Relaxed crystal structures

Sr3Zn2Bi4 (C2/m), relaxed in r2SCAN+rVV10:
{"group": "C2/m", "cell": {"a": 17.173, "b": 4.723, "c": 7.499, "beta": 112.47}, "sites": [["Sr", "2a", 0, 0, 0], ["Sr", "4i", 0.1398, 0, 0.6088], ["Zn", "4i", 0.3339, 0, 0.031], ["Bi", "4i", 0.208, 0, 0.1988], ["Bi", "4i", 0.4969, 0, 0.6976]]}

Y3Ni4Zn2 (Amm2), relaxed in r2SCAN+rVV10:
{"group": "Amm2", "cell": {"a": 3.743, "b": 11.844, "c": 6.852}, "sites": [["Y", "2a", 0, 0, 0], ["Y", "4d", 0, 0.1999, 0.3747], ["Ni", "2a", 0, 0, 0.5819], ["Ni", "2b", 0.5, 0, 0.3552], ["Ni", "4e", 0.5, 0.1654, 0.0781], ["Zn", "4e", 0.5, 0.1192, 0.6989]]}

Li4Pt3Zn2 (Cccm), relaxed in r2SCAN+rVV10:
{"group": "Cccm", "cell": {"a": 7.072, "b": 12.267, "c": 5.433}, "sites": [["Li", "8l", 0.1595, 0.4928, 0], ["Li", "8l", 0.1718, 0.1656, 0], ["Pt", "4a", 0, 0, 0.25], ["Pt", "8h", 0, 0.3255, 0.25], ["Zn", "8l", 0.1702, 0.8402, 0]]}

Ac3Zn2Si4 (C2/m), relaxed in r2SCAN+rVV10:
{"group": "C2/m", "cell": {"a": 11.82, "b": 4.215, "c": 8.6, "beta": 94.89}, "sites": [["Ac", "2a", 0, 0, 0], ["Ac", "4i", 0.3345, 0, 0.3303], ["Zn", "4i", 0.3904, 0, 0.7213], ["Si", "4i", 0.0582, 0, 0.3915], ["Si", "4i", 0.2796, 0, 0.9457]]}

Zr3Ag4Zn2 (Cccm), relaxed in r2SCAN+rVV10:
{"group": "Cccm", "cell": {"a": 8.074, "b": 14.016, "c": 5.614}, "sites": [["Zr", "4a", 0, 0, 0.25], ["Zr", "8h", 0, 0.3345, 0.25], ["Ag", "8l", 0.1592, 0.1668, 0], ["Ag", "8l", 0.1706, 0.5039, 0], ["Zn", "8l", 0.17, 0.8295, 0]]}

Sc3Ag4Zn2 (Cccm), relaxed in r2SCAN+rVV10:
{"group": "Cccm", "cell": {"a": 7.881, "b": 13.635, "c": 6.069}, "sites": [["Sc", "4a", 0, 0, 0.25], ["Sc", "8h", 0, 0.3363, 0.25], ["Ag", "8l", 0.1555, 0.1676, 0], ["Ag", "8l", 0.1726, 0.5048, 0], ["Zn", "8l", 0.1707, 0.8283, 0]]}

Pa3Au4Zn2 (C2/m), relaxed in r2SCAN+rVV10:
{"group": "C2/m", "cell": {"a": 10.307, "b": 4.672, "c": 8.69, "beta": 120.49}, "sites": [["Pa", "2a", 0, 0, 0], ["Pa", "4i", 0.3364, 0, 0.3303], ["Au", "4i", 0.0637, 0, 0.3884], ["Au", "4i", 0.2841, 0, 0.9388], ["Zn", "4i", 0.3824, 0, 0.7132]]}

Y3Au4Zn2 (Amm2), relaxed in r2SCAN+rVV10:
{"group": "Amm2", "cell": {"a": 3.795, "b": 12.799, "c": 7.597}, "sites": [["Y", "2a", 0, 0, 0], ["Y", "4d", 0, 0.191, 0.3822], ["Au", "2a", 0, 0, 0.6132], ["Au", "2b", 0.5, 0, 0.3207], ["Au", "4e", 0.5, 0.1752, 0.0746], ["Zn", "4e", 0.5, 0.1296, 0.7203]]}

Ba3Zn2Sb4 (C2/m), relaxed in r2SCAN+rVV10:
{"group": "C2/m", "cell": {"a": 17.785, "b": 4.752, "c": 7.654, "beta": 113.07}, "sites": [["Ba", "2a", 0, 0, 0], ["Ba", "4i", 0.1446, 0, 0.5957], ["Zn", "4i", 0.3314, 0, 0.0394], ["Sb", "4i", 0.2062, 0, 0.1688], ["Sb", "4i", 0.4914, 0, 0.3095]]}

Ba3Zn2Ga4 (P-6m2), relaxed in r2SCAN+rVV10:
{"group": "P-6m2", "cell": {"a": 4.381, "c": 30.517}, "sites": [["Ba", "2g", 0, 0, 0.0837], ["Ba", "2g", 0, 0, 0.2506], ["Ba", "2g", 0, 0, 0.4163], ["Zn", "1c", "1/3", "2/3", 0], ["Zn", "1e", "2/3", "1/3", 0], ["Zn", "2h", "1/3", "2/3", 0.3335], ["Ga", "1d", "1/3", "2/3", 0.5], ["Ga", "1f", "2/3", "1/3", 0.5], ["Ga", "2h", "1/3", "2/3", 0.167], ["Ga", "2i", "2/3", "1/3", 0.167], ["Ga", "2i", "2/3", "1/3", 0.3336]]}
